Relaxed structures from a DFT study of RhF adsorbed on Rh(111) precovered with 9.9 AlF per nm²

They can include metastable forms and reference structures, such as a clean host or a free molecule. Learned potentials proposed many of the starting structures, and made any amorphous part.

A slab (Al10F11Rh65), relaxed in rev-vdW-DF2 with the first 32 atoms held:
86
Lattice="10.7803 0 0 -5.3901 9.336 0 0 0 25" pbc="T T F"
Rh 0 1.556 6
Rh 2.695 1.556 6
Rh 5.39 1.556 6
Rh 8.085 1.556 6
Rh -1.347 3.89 6
Rh 1.347 3.89 6
Rh 4.043 3.89 6
Rh 6.738 3.89 6
Rh -2.695 6.224 6
Rh 0 6.224 6
Rh 2.695 6.224 6
Rh 5.39 6.224 6
Rh -4.043 8.558 6
Rh -1.348 8.558 6
Rh 1.348 8.558 6
Rh 4.043 8.558 6
Rh 1.347 0.778 8.2
Rh 4.043 0.778 8.2
Rh 6.738 0.778 8.2
Rh 9.433 0.778 8.2
Rh 0 3.112 8.2
Rh 2.695 3.112 8.2
Rh 5.39 3.112 8.2
Rh 8.085 3.112 8.2
Rh -1.347 5.446 8.2
Rh 1.347 5.446 8.2
Rh 4.043 5.446 8.2
Rh 6.738 5.446 8.2
Rh -2.695 7.78 8.2
Rh 0 7.78 8.2
Rh 2.695 7.78 8.2
Rh 5.39 7.78 8.2
Rh 2.705 0.002 10.396
Rh 5.394 0.003 10.391
Rh 8.087 0.005 10.399
Rh 10.77 0.005 10.371
Rh 1.348 2.34 10.388
Rh 4.043 2.325 10.389
Rh 6.731 2.329 10.381
Rh 9.409 2.339 10.36
Rh -2.693 4.664 10.37
Rh 0.004 4.676 10.393
Rh 2.693 4.652 10.397
Rh 5.388 4.667 10.372
Rh -1.352 7.009 10.399
Rh 1.345 7.012 10.377
Rh 4.036 7.004 10.351
Rh 6.743 6.991 10.367
Rh -0.046 1.589 12.521
Rh 2.694 6.234 12.514
Rh 5.378 6.293 12.532
Rh 5.411 1.571 12.632
Rh -1.349 3.894 12.602
Rh 6.761 3.895 12.573
Rh -2.708 6.202 12.627
Rh -0.008 6.238 12.615
Rh -4.06 8.549 12.572
Rh 1.386 8.567 12.645
Rh 2.629 1.556 12.663
Rh 8.103 1.57 12.677
Rh 1.309 3.894 12.667
Rh 4.07 3.87 12.667
Rh -1.355 8.561 12.676
Rh 4.059 8.577 12.672
Al 5.432 0.019 14.528
Al 1.169 0.756 14.489
Al 3.898 2.239 14.547
Al 5.551 4.931 14.504
Al -2.74 7.741 14.522
Al 2.775 4.667 14.584
Al 1.394 6.964 14.63
Al 7.806 3.125 14.68
Al -1.024 5.364 14.675
Al 8.992 0.448 14.835
Rh 3.921 6.783 14.781
F -0.181 1.072 15.621
F 6.439 3.925 15.746
F -1.748 4.064 15.701
F 0.458 5.673 15.724
F -1.969 6.651 15.727
F -3.367 8.974 15.73
F 4.67 1.148 15.79
F 7.987 1.701 15.792
F 3.011 3.266 15.809
F 0.66 8.232 15.8
F 3.419 8.606 16.115

A slab (Al10F11Rh65), relaxed in rev-vdW-DF2 with the first 32 atoms held:
86
Lattice="10.7803 0 0 -5.3901 9.336 0 0 0 25" pbc="T T F"
Rh 0 1.556 6
Rh 2.695 1.556 6
Rh 5.39 1.556 6
Rh 8.085 1.556 6
Rh -1.347 3.89 6
Rh 1.347 3.89 6
Rh 4.043 3.89 6
Rh 6.738 3.89 6
Rh -2.695 6.224 6
Rh 0 6.224 6
Rh 2.695 6.224 6
Rh 5.39 6.224 6
Rh -4.043 8.558 6
Rh -1.348 8.558 6
Rh 1.348 8.558 6
Rh 4.043 8.558 6
Rh 1.347 0.778 8.2
Rh 4.043 0.778 8.2
Rh 6.738 0.778 8.2
Rh 9.433 0.778 8.2
Rh 0 3.112 8.2
Rh 2.695 3.112 8.2
Rh 5.39 3.112 8.2
Rh 8.085 3.112 8.2
Rh -1.347 5.446 8.2
Rh 1.347 5.446 8.2
Rh 4.043 5.446 8.2
Rh 6.738 5.446 8.2
Rh -2.695 7.78 8.2
Rh 0 7.78 8.2
Rh 2.695 7.78 8.2
Rh 5.39 7.78 8.2
Rh 5.38 0.001 10.348
Rh 8.097 0.01 10.364
Rh 1.345 2.333 10.357
Rh 4.041 2.344 10.375
Rh 6.731 2.349 10.386
Rh 9.424 2.338 10.369
Rh -0.01 4.676 10.382
Rh 2.706 4.681 10.366
Rh 5.395 4.683 10.393
Rh 8.079 4.665 10.428
Rh -4.038 6.995 10.401
Rh -1.363 6.994 10.403
Rh 1.346 6.98 10.37
Rh 4.044 7.003 10.378
Rh -2.705 9.323 10.391
Rh 5.383 9.32 10.372
Rh -0.004 1.539 12.548
Rh 2.684 1.553 12.546
Rh 1.306 8.574 12.478
Rh 5.312 1.538 12.56
Rh 8.08 1.597 12.586
Rh 1.369 3.893 12.556
Rh 4.003 3.878 12.612
Rh -0.032 6.201 12.631
Rh 2.703 6.229 12.629
Rh 5.367 6.293 12.609
Rh -1.37 8.598 12.596
Rh 4.028 8.562 12.639
Rh -1.281 3.844 12.666
Rh 6.72 3.908 12.734
Rh -4.055 8.595 12.667
Rh -2.705 6.233 12.786
Al 7.92 0.062 14.453
Al 6.592 2.278 14.547
Al 0.299 2.957 14.512
Al 5.262 4.817 14.508
Al 1.251 7.12 14.488
Al -2.413 4.467 14.63
Al 10.608 0.173 14.671
Al 2.525 4.676 14.668
Al -1.344 7.103 14.706
Al -4.068 7.189 14.705
Rh 0.124 9.297 14.815
F 0.314 1.586 15.71
F 1.359 3.777 15.743
F 9.039 0.222 15.793
F 7.652 3.233 15.804
F 3.992 4.487 15.76
F -1.479 5.464 15.797
F 6.294 5.689 15.757
F 2.032 6.158 15.765
F -2.668 7.661 15.788
F 5.704 8.207 15.808
F 4.71 0.441 16.535

A slab (Al10F10Rh64), relaxed in rev-vdW-DF2 with the first 32 atoms held:
84
Lattice="10.7803 0 0 -5.3901 9.336 0 0 0 25" pbc="T T F"
Rh 0 1.556 6
Rh 2.695 1.556 6
Rh 5.39 1.556 6
Rh 8.085 1.556 6
Rh -1.347 3.89 6
Rh 1.347 3.89 6
Rh 4.043 3.89 6
Rh 6.738 3.89 6
Rh -2.695 6.224 6
Rh 0 6.224 6
Rh 2.695 6.224 6
Rh 5.39 6.224 6
Rh -4.043 8.558 6
Rh -1.348 8.558 6
Rh 1.348 8.558 6
Rh 4.043 8.558 6
Rh 1.347 0.778 8.2
Rh 4.043 0.778 8.2
Rh 6.738 0.778 8.2
Rh 9.433 0.778 8.2
Rh 0 3.112 8.2
Rh 2.695 3.112 8.2
Rh 5.39 3.112 8.2
Rh 8.085 3.112 8.2
Rh -1.347 5.446 8.2
Rh 1.347 5.446 8.2
Rh 4.043 5.446 8.2
Rh 6.738 5.446 8.2
Rh -2.695 7.78 8.2
Rh 0 7.78 8.2
Rh 2.695 7.78 8.2
Rh 5.39 7.78 8.2
Rh 8.08 0.005 10.382
Rh 1.345 2.335 10.361
Rh 4.048 2.343 10.376
Rh 6.736 2.345 10.401
Rh 9.418 2.332 10.383
Rh -0.012 4.677 10.378
Rh 2.707 4.668 10.361
Rh 5.397 4.684 10.386
Rh 8.083 4.666 10.421
Rh -4.036 7.002 10.383
Rh -1.364 7.001 10.389
Rh 1.353 6.98 10.362
Rh 4.043 7.008 10.362
Rh -2.71 9.334 10.363
Rh 0.001 9.332 10.378
Rh 5.37 9.325 10.361
Rh 2.698 1.551 12.545
Rh 1.285 8.546 12.537
Rh 0.012 1.531 12.561
Rh 5.32 1.53 12.6
Rh 1.367 3.897 12.561
Rh 4.03 3.873 12.623
Rh -0.023 6.207 12.612
Rh 2.74 6.198 12.589
Rh 5.375 6.317 12.573
Rh -4.062 8.604 12.607
Rh -1.388 8.598 12.564
Rh 8.077 1.569 12.653
Rh -1.283 3.846 12.65
Rh 6.728 3.925 12.715
Rh 4.011 8.562 12.652
Rh -2.715 6.24 12.777
Al 1.378 6.929 14.443
Al 7.707 0.029 14.518
Al 6.59 2.345 14.536
Al 0.251 2.96 14.502
Al 5.327 4.933 14.497
Al -2.413 4.489 14.605
Al -1.262 7.03 14.599
Al 10.405 0.24 14.685
Al 2.639 4.454 14.652
Al -3.951 7.372 14.694
F 1.592 3.397 15.699
F 6.279 5.928 15.741
F -2.445 7.798 15.727
F -0.236 1.749 15.756
F 7.611 3.347 15.83
F 4.124 4.465 15.775
F -1.478 5.476 15.791
F 1.997 5.876 15.752
F -4.856 8.503 15.799
F 3.507 9.235 15.834
